Relaxed surfaces of Ta7Ca6N14 (R-3)

Miller indices refer to the conventional cell with roughly a = 8.3 Å, c = 16.8 Å. A slab's termination, or an adsorbate's site, needn't be the most stable one. Unless it was free, the lattice is the bulk crystal's, which may come from another functional.

A (3-1-24) slab (30 Ca, 70 N and 35 Ta atoms), relaxed in r2SCAN:
135
Lattice="7.3629 0 0 -1.9959 19.8686 0 0 0 24.4821" pbc="T T F"
Ca 0.279 0.397 7.475
Ca 5.189 5.644 7.465
N 1.245 9.27 7.477
Ca 1.039 14.36 7.523
Ca -0.318 17.254 7.543
N 5.21 0.657 7.606
N 3.861 3.593 7.597
N 2.65 6.458 7.64
Ca 3.746 8.678 7.589
Ca 2.39 11.463 7.607
N -0.068 12.107 7.626
N -1.414 14.948 7.601
N 4.596 17.776 7.608
N 4.744 10.899 7.742
N 3.405 13.722 7.729
N 2.037 16.568 7.694
N 0.131 5.308 7.812
N 6.089 8.049 7.78
Ta 4.046 15.78 7.833
N 0.68 19.418 7.769
Ta 3.456 1.643 7.877
N 1.436 2.405 7.874
Ta 1.999 4.441 7.91
Ta 0.771 7.313 7.914
Ta -0.595 10.083 7.902
Ta 5.393 12.928 7.908
Ta 2.68 18.606 7.897
N 3.369 1.581 9.833
N 0.657 7.253 9.842
N -0.699 10.077 9.81
N 5.372 12.939 9.838
N 3.966 15.751 9.755
N 2.663 18.588 9.834
N 2.028 4.435 9.861
N 5.338 5.97 9.943
N 1.264 14.466 9.942
N 0.606 0.295 9.96
Ca 5.745 1.005 9.983
Ta 1.231 2.331 9.966
Ca 4.436 3.808 9.972
Ca 3.059 6.708 10.008
Ta 5.978 7.949 10.02
N 4.075 8.819 9.995
N 2.694 11.685 9.993
Ca 0.439 12.241 10.015
N -0.044 17.332 9.995
Ta 0.536 19.37 10.047
N 6.677 3.152 10.096
Ta -0.082 5.13 10.052
Ta 4.534 10.817 10.053
Ta 3.241 13.731 10.056
Ca -1.014 15.182 10.08
Ta 1.912 16.459 10.075
Ca 5.029 17.94 10.059
N 1.343 2.381 12.065
N 0.062 5.224 12.124
N 6.061 8.071 12.114
N 4.781 10.911 12.138
N 3.371 13.687 12.101
N 2.005 16.584 12.088
N 0.735 19.425 12.119
Ta 5.367 5.996 12.241
Ca 1.043 7.473 12.19
Ta 4.01 8.892 12.186
Ca -0.259 10.229 12.163
Ta 2.712 11.622 12.222
Ca 5.679 13.155 12.237
Ta 1.407 14.496 12.214
Ca 3.059 18.706 12.245
Ta 0.659 0.371 12.26
N 5.953 1.081 12.344
Ca 3.63 1.764 12.319
Ta 6.724 3.1 12.297
Ca 2.328 4.519 12.292
Ta -0.031 17.365 12.269
N 4.673 3.921 12.368
N 3.31 6.768 12.358
N 2.028 9.612 12.417
N 0.641 12.436 12.363
N -0.63 15.277 12.394
N 5.367 18.174 12.382
Ta 6.2 1.175 14.429
Ta 3.454 6.862 14.43
N 4.057 8.84 14.386
Ta 0.84 12.491 14.435
Ca 3.709 13.921 14.423
Ta -0.536 15.402 14.407
Ca 2.39 16.679 14.402
Ta 5.498 18.13 14.426
N 0.677 0.307 14.489
N 6.659 3.173 14.487
Ta 4.756 4.043 14.462
Ca 0.312 5.284 14.474
N 5.396 6.022 14.539
Ca 6.298 8.184 14.51
Ta 2.14 9.661 14.516
Ca 4.989 10.987 14.499
N 2.765 11.698 14.522
N 1.419 14.529 14.488
N 0.111 17.395 14.54
Ca 0.937 19.619 14.468
N 2.714 4.739 14.641
N 1.343 7.557 14.622
N 0.002 10.411 14.649
N -1.288 13.273 14.648
N 3.366 18.922 14.645
N 4.071 1.915 14.672
N 4.772 16.11 14.728
Ta 3.966 1.91 16.58
Ta 2.601 4.679 16.569
Ta 1.372 7.551 16.573
N 1.936 9.587 16.608
Ta -0.085 10.35 16.605
Ta -1.305 13.255 16.585
Ta 4.692 16.081 16.649
Ta 3.345 18.933 16.574
N 5.99 1.094 16.74
N 4.645 3.943 16.702
N 3.24 6.684 16.67
N 0.695 12.443 16.713
N 0.721 5.534 16.843
N -0.662 15.292 16.788
N 5.333 18.139 16.753
Ca 0.981 0.529 16.875
Ca 6.988 3.315 16.893
N -0.489 8.399 16.885
N 5.524 11.336 16.876
N 4.142 14.085 16.875
Ca 1.693 14.607 16.94
N 2.789 16.913 16.881
N 1.443 19.754 16.856
N 2.127 2.722 17.005
Ca 5.545 6.348 17.017
Ca 3.092 11.595 17.007
Ca 0.336 17.501 16.959

A (0001) slab (12 Ca, 28 N and 14 Ta atoms), relaxed in r2SCAN:
54
Lattice="8.301 0 0 -4.1505 7.1889 0 0 0 26.1828" pbc="T T F"
Ca -0.686 2.877 7.63
Ca 2.002 5.156 7.63
Ca -1.316 6.345 7.63
N 0 4.793 9.012
N 3.511 0.685 9.209
N 0.544 1.725 9.221
N 5.952 2.698 9.209
N 2.988 3.806 9.209
N -2.928 5.855 9.221
N 2.385 6.797 9.221
Ta 4.151 2.396 10.097
Ta 1.734 0.458 10.268
Ta 7.038 1.272 10.268
Ta 3.68 5.459 10.268
Ta 1.124 3.465 10.352
Ta -1.712 4.483 10.352
Ta 0.588 6.43 10.352
N -0.602 3.061 11.435
N 1.801 5.137 11.435
N -1.199 6.18 11.435
N 0 0 11.496
N 5.338 1.019 11.475
N 2.364 2.057 11.475
N 4.75 4.113 11.475
Ca 3.587 0.606 13.065
Ca 0.564 1.79 13.118
Ca 5.983 2.803 13.065
Ca 2.882 3.78 13.065
Ca -2.882 5.806 13.118
Ca 2.318 6.782 13.118
N 1.786 0.34 14.708
N 7.114 1.377 14.708
N 4.151 2.396 14.686
N 1.199 3.405 14.748
N -1.801 4.448 14.748
N 3.551 5.472 14.708
N 0.602 6.525 14.748
Ta -0.588 3.156 15.831
Ta 1.712 5.102 15.831
Ta -1.124 6.12 15.831
Ta 5.414 1.124 15.915
Ta 2.417 1.938 15.915
Ta 4.621 4.127 15.915
Ta 0 0 16.085
N 3.607 0.671 16.962
N 0.639 1.711 16.974
N 5.917 2.788 16.962
N 2.928 3.73 16.962
N -2.988 5.78 16.974
N 2.349 6.887 16.974
N 0 4.793 17.171
Ca 1.316 3.24 18.553
Ca -2.002 4.429 18.553
Ca 0.686 6.708 18.553

A (10-11) slab (12 Ca, 28 N and 14 Ta atoms), relaxed in r2SCAN:
54
Lattice="7.3629 0 0 -2.6835 6.8564 0 0 0 27.544" pbc="T T F"
N 3.336 0.144 7.528
N 3.464 4.059 7.799
Ca 2.951 6.407 7.815
Ta 3.57 2.058 7.953
N 5.419 2.085 8.436
Ta 5.273 4.295 8.823
N -2.105 6.315 8.793
Ca 0.26 1.954 8.964
N -0.078 4.325 9.279
Ta -0.082 6.419 9.279
N 2.642 1.768 9.666
Ca 2.221 4.196 9.933
N 2.045 6.535 10.247
Ta 4.749 1.682 10.607
N 4.675 3.998 10.64
Ca 4.386 6.366 11.064
N -0.62 1.869 11.217
N -0.593 6.166 11.452
Ta -0.621 4.065 11.574
Ca 1.646 1.649 11.939
N 1.376 4.071 12.145
Ta 1.258 6.229 12.376
N 3.952 1.574 12.532
Ca 3.683 4.013 12.867
N 3.305 6.337 13.156
Ta 5.993 1.561 13.296
N -1.345 3.755 13.403
N 0.657 1.739 14.141
Ta 0.682 3.933 14.248
N 0.686 6.014 14.388
Ca 2.993 1.481 14.677
N 2.723 3.92 15.012
Ta 2.733 6.122 15.168
N 5.299 1.423 15.399
Ca 5.029 3.846 15.605
Ta -0.066 1.429 15.97
N 4.585 6.185 16.092
N -0.068 3.625 16.327
Ca -0.394 5.985 16.48
N 2 1.496 16.904
Ta 1.926 3.813 16.937
N 1.946 5.815 17.298
Ca 4.454 1.298 17.611
N 4.033 3.726 17.878
N 6.753 1.169 18.265
Ta 4.073 5.932 18.265
Ca -0.948 3.54 18.58
Ta 1.402 1.199 18.721
N -1.266 6.035 18.751
N 1.256 3.409 19.108
Ta 3.105 3.436 19.591
N 3.211 1.435 19.745
Ca 1.04 5.943 19.729
N 3.339 5.35 20.016

A (2-1-13) slab (24 Ca, 56 N and 28 Ta atoms), relaxed in r2SCAN:
108
Lattice="7.3629 0 0 2.6835 13.595 0 0 0 28.2728" pbc="T T F"
N 1.577 1.822 7.549
Ca 5.19 5.124 7.744
Ta 1.847 3.678 7.929
N 7.447 4.543 7.998
N 2.681 5.757 8.025
N 6.074 7.23 8.437
Ca 3.696 7.883 8.373
N 8.646 8.491 8.371
Ta 8.167 6.474 8.458
Ca 2.397 10.594 8.801
Ta 6.791 9.123 8.91
N 4.752 9.982 8.92
N 7.341 11.195 8.982
Ca 8.423 13.414 9.199
Ta 1.479 1.049 9.307
N 3.447 12.734 9.282
Ta 5.462 11.884 9.382
N 3.35 0.312 9.452
N 6.702 1.969 9.832
Ca 4.381 2.535 9.771
N 2.01 3.262 9.825
Ta 7.237 3.847 10.131
N 5.356 4.74 10.203
N 8.011 6.036 10.331
Ca 3.053 5.466 10.372
Ta 5.981 6.708 10.637
N 4.097 7.555 10.768
N 6.679 8.8 10.796
Ta 4.508 9.521 11.137
N 2.752 10.394 11.244
Ca 7.842 10.9 11.334
N 5.407 11.602 11.298
N 1.273 0.791 11.613
Ta 3.303 12.48 11.642
N 8.681 13.122 11.662
Ca 3.66 0.185 11.87
Ta 6.671 1.505 12.062
N 4.636 2.313 12.173
N 7.383 3.591 12.175
Ca 2.302 2.868 12.256
Ta 5.31 4.329 12.488
N 3.291 5.104 12.671
Ca 8.399 5.84 12.683
N 6.041 6.435 12.687
Ta 3.98 7.2 12.947
N 2.03 7.943 13.197
Ca 7.101 8.569 13.153
N 4.729 9.238 13.189
Ta 2.652 9.915 13.534
N 3.355 11.982 13.617
N 8.017 10.725 13.66
Ca 5.682 11.427 13.704
Ta 8.753 12.759 13.931
N 6.679 1.238 14.085
N 6.738 13.517 14.188
Ta 4.665 1.996 14.342
Ca 7.735 3.328 14.569
N 5.4 4.031 14.613
N 2.699 2.773 14.655
Ta 3.402 4.84 14.739
N 1.326 5.517 15.084
Ca 6.316 6.186 15.12
N 4.025 6.813 15.075
Ta 2.075 7.555 15.326
N 7.377 8.32 15.585
Ca 5.019 8.916 15.59
N 2.763 9.651 15.602
Ta 8.108 10.426 15.784
Ca 3.753 11.887 16.016
N 6.034 11.164 16.097
N 8.781 12.442 16.1
Ta 6.747 13.25 16.211
Ca 7.074 0.975 16.403
N 4.737 1.633 16.611
Ta 2.752 2.275 16.631
N 2.098 0.369 16.66
Ca 5.576 3.855 16.939
N 0.647 3.153 16.975
N 3.303 4.361 17.029
Ta 1.546 5.234 17.136
N 6.738 5.955 17.476
N 1.958 7.201 17.505
Ta 7.436 8.047 17.636
N 5.406 8.719 17.942
Ca 3.002 9.29 17.901
N 8.062 10.015 18.07
Ta 6.181 10.908 18.142
N 4.044 11.493 18.447
N 6.715 12.787 18.441
Ca 9.037 12.22 18.502
N 7.384 0.848 18.821
Ta 0.592 2.872 18.891
Ta 1.892 0.111 18.966
N 2.608 2.021 18.99
Ca 4.994 1.341 19.074
N 6.077 3.56 19.291
N 1.303 4.773 19.353
Ta 6.626 5.632 19.362
Ca 3.658 4.161 19.472
N 7.343 7.526 19.836
Ta 5.25 8.281 19.815
N 4.771 6.264 19.902
Ca 2.359 6.872 19.9
N 3.374 8.999 20.248
N 5.971 10.212 20.275
Ta 4.207 11.077 20.344
Ca 8.227 9.631 20.529
N 4.478 12.933 20.723
